Relaxed crystal structures

Ba2Nb2O5 (Cmmm), relaxed in r2SCAN:
{"group": "Cmmm", "cell": {"a": 8.231, "b": 16.388, "c": 4.095}, "sites": [["Ba", "4e", 0.25, 0.25, 0], ["Ba", "4g", 0.247, 0, 0], ["Nb", "4j", 0, 0.125, 0.5], ["Nb", "4j", 0, 0.3756, 0.5], ["O", "2c", 0.5, 0, 0.5], ["O", "2d", 0, 0, 0.5], ["O", "4i", 0, 0.1256, 0], ["O", "4j", 0, 0.2507, 0.5], ["O", "8q", 0.2534, 0.3753, 0.5]]}

Ba2Nb2O5 (I4/mmm), relaxed in r2SCAN:
{"group": "I4/mmm", "cell": {"a": 4.167, "c": 47.995}, "sites": [["Ba", "4e", 0, 0, 0.4178], ["Ba", "4e", 0, 0, 0.1403], ["Ba", "4e", 0, 0, 0.2207], ["Nb", "4c", 0, 0.5, 0], ["Nb", "4e", 0, 0, 0.0422], ["Nb", "4e", 0, 0, 0.3188], ["O", "2b", 0, 0, 0.5], ["O", "8g", 0, 0.5, 0.0442], ["O", "4e", 0, 0, 0.0874], ["O", "4e", 0, 0, 0.36], ["O", "8g", 0, 0.5, 0.1816], ["O", "4e", 0, 0, 0.2767]]}

Ba2Nb2O5 (I4/mmm), relaxed in r2SCAN:
{"group": "I4/mmm", "cell": {"a": 4.106, "c": 65.075}, "sites": [["Ba", "4e", 0, 0, 0.4381], ["Ba", "4e", 0, 0, 0.1048], ["Ba", "4e", 0, 0, 0.1669], ["Ba", "4e", 0, 0, 0.2286], ["Nb", "4c", 0, 0.5, 0], ["Nb", "4e", 0, 0, 0.0318], ["Nb", "4e", 0, 0, 0.3647], ["Nb", "4e", 0, 0, 0.3014], ["O", "8g", 0, 0.5, 0.033], ["O", "8g", 0, 0.5, 0.1356], ["O", "8g", 0, 0.5, 0.1986], ["O", "4e", 0, 0, 0.0651], ["O", "4e", 0, 0, 0.3958], ["O", "4e", 0, 0, 0.333], ["O", "4e", 0, 0, 0.2697]]}

Ba2Nb2O5 (Cmcm), relaxed in r2SCAN:
{"group": "Cmcm", "cell": {"a": 4.098, "b": 129.215, "c": 4.105}, "sites": [["Ba", "4c", 0, 0.4598, 0.25], ["Ba", "4c", 0, 0.0617, 0.25], ["Ba", "4c", 0, 0.093, 0.25], ["Ba", "4c", 0, 0.124, 0.25], ["Ba", "4c", 0, 0.3543, 0.25], ["Ba", "4c", 0, 0.3233, 0.25], ["Ba", "4c", 0, 0.2919, 0.25], ["Ba", "4c", 0, 0.2609, 0.25], ["Nb", "4c", 0, 0.991, 0.25], ["Nb", "4c", 0, 0.509, 0.25], ["Nb", "4c", 0, 0.0249, 0.25], ["Nb", "4c", 0, 0.4229, 0.25], ["Nb", "4c", 0, 0.391, 0.25], ["Nb", "4c", 0, 0.1607, 0.25], ["Nb", "4c", 0, 0.1925, 0.25], ["Nb", "4c", 0, 0.2242, 0.25], ["O", "4c", 0, 0.9746, 0.25], ["O", "4c", 0, 0.5256, 0.25], ["O", "4c", 0, 0.0417, 0.25], ["O", "4c", 0, 0.4385, 0.25], ["O", "4c", 0, 0.9227, 0.25], ["O", "4c", 0, 0.5773, 0.25], ["O", "4c", 0, 0.4069, 0.25], ["O", "4c", 0, 0.891, 0.25], ["O", "4c", 0, 0.609, 0.25], ["O", "4c", 0, 0.3749, 0.25], ["O", "4c", 0, 0.145, 0.25], ["O", "4c", 0, 0.8393, 0.25], ["O", "4c", 0, 0.6607, 0.25], ["O", "4c", 0, 0.1764, 0.25], ["O", "4c", 0, 0.8075, 0.25], ["O", "4c", 0, 0.6925, 0.25], ["O", "4c", 0, 0.2085, 0.25], ["O", "4c", 0, 0.7758, 0.25], ["O", "4c", 0, 0.7242, 0.25], ["O", "4c", 0, 0.24, 0.25]]}

Ba2Nb2O5 (Cmcm), relaxed in r2SCAN:
{"group": "Cmcm", "cell": {"a": 4.168, "b": 95.009, "c": 4.153}, "sites": [["Ba", "4c", 0, 0.4475, 0.25], ["Ba", "4c", 0, 0.0819, 0.25], ["Ba", "4c", 0, 0.1229, 0.25], ["Ba", "4c", 0, 0.3476, 0.25], ["Ba", "4c", 0, 0.3062, 0.25], ["Ba", "4c", 0, 0.2647, 0.25], ["Nb", "4c", 0, 0.9891, 0.25], ["Nb", "4c", 0, 0.5113, 0.25], ["Nb", "4c", 0, 0.0324, 0.25], ["Nb", "4c", 0, 0.3974, 0.25], ["Nb", "4c", 0, 0.1722, 0.25], ["Nb", "4c", 0, 0.2152, 0.25], ["O", "4c", 0, 0.4872, 0.25], ["O", "4c", 0, 0.9666, 0.25], ["O", "4c", 0, 0.5335, 0.25], ["O", "4c", 0, 0.0552, 0.25], ["O", "4c", 0, 0.4181, 0.25], ["O", "4c", 0, 0.8972, 0.25], ["O", "4c", 0, 0.6028, 0.25], ["O", "4c", 0, 0.3763, 0.25], ["O", "4c", 0, 0.1505, 0.25], ["O", "4c", 0, 0.8278, 0.25], ["O", "4c", 0, 0.6722, 0.25], ["O", "4c", 0, 0.1937, 0.25], ["O", "4c", 0, 0.7849, 0.25], ["O", "4c", 0, 0.7151, 0.25], ["O", "4c", 0, 0.2367, 0.25]]}

Ba2Nb2O5 (P4/mmm), relaxed in r2SCAN:
{"group": "P4/mmm", "cell": {"a": 4.159, "c": 48.156}, "sites": [["Nb", "1a", 0, 0, 0], ["O", "2f", 0, 0.5, 0], ["Nb", "4i", 0, 0.5, 0.0444], ["O", "2h", 0.5, 0.5, 0.0427], ["Nb", "2g", 0, 0, 0.086], ["O", "4i", 0, 0.5, 0.0882], ["Ba", "2h", 0.5, 0.5, 0.1261], ["O", "2g", 0, 0, 0.1312], ["Ba", "2g", 0, 0, 0.1841], ["O", "2h", 0.5, 0.5, 0.1837], ["Nb", "2h", 0.5, 0.5, 0.2248], ["O", "4i", 0, 0.5, 0.2251], ["Ba", "2g", 0, 0, 0.2645], ["O", "2h", 0.5, 0.5, 0.2667], ["Ba", "2h", 0.5, 0.5, 0.3226], ["O", "2g", 0, 0, 0.3197], ["Nb", "2g", 0, 0, 0.3623], ["O", "4i", 0, 0.5, 0.3622], ["Ba", "2h", 0.5, 0.5, 0.4023], ["O", "2g", 0, 0, 0.4047], ["Ba", "2g", 0, 0, 0.4601], ["O", "2h", 0.5, 0.5, 0.4576], ["Nb", "1d", 0.5, 0.5, 0.5], ["O", "2e", 0, 0.5, 0.5]]}

Ba2Nb2O5 (P4/nmm), relaxed in r2SCAN:
{"group": "P4/nmm", "origin": 2, "cell": {"a": 4.126, "c": 32.37}, "sites": [["Ba", "2c", 0.25, 0.25, 0.1238], ["Ba", "2c", 0.25, 0.25, 0.2498], ["Ba", "2c", 0.25, 0.25, 0.543], ["Ba", "2c", 0.25, 0.25, 0.6635], ["Nb", "2a", 0.75, 0.25, 0], ["Nb", "2c", 0.25, 0.25, 0.3967], ["Nb", "2c", 0.25, 0.25, 0.8096], ["Nb", "2c", 0.25, 0.25, 0.9393], ["O", "2c", 0.25, 0.25, 0.3327], ["O", "2c", 0.25, 0.25, 0.4606], ["O", "2c", 0.25, 0.25, 0.7468], ["O", "2c", 0.25, 0.25, 0.8693], ["O", "4f", 0.75, 0.25, 0.0662], ["O", "4f", 0.75, 0.25, 0.1918], ["O", "4f", 0.75, 0.25, 0.3966]]}
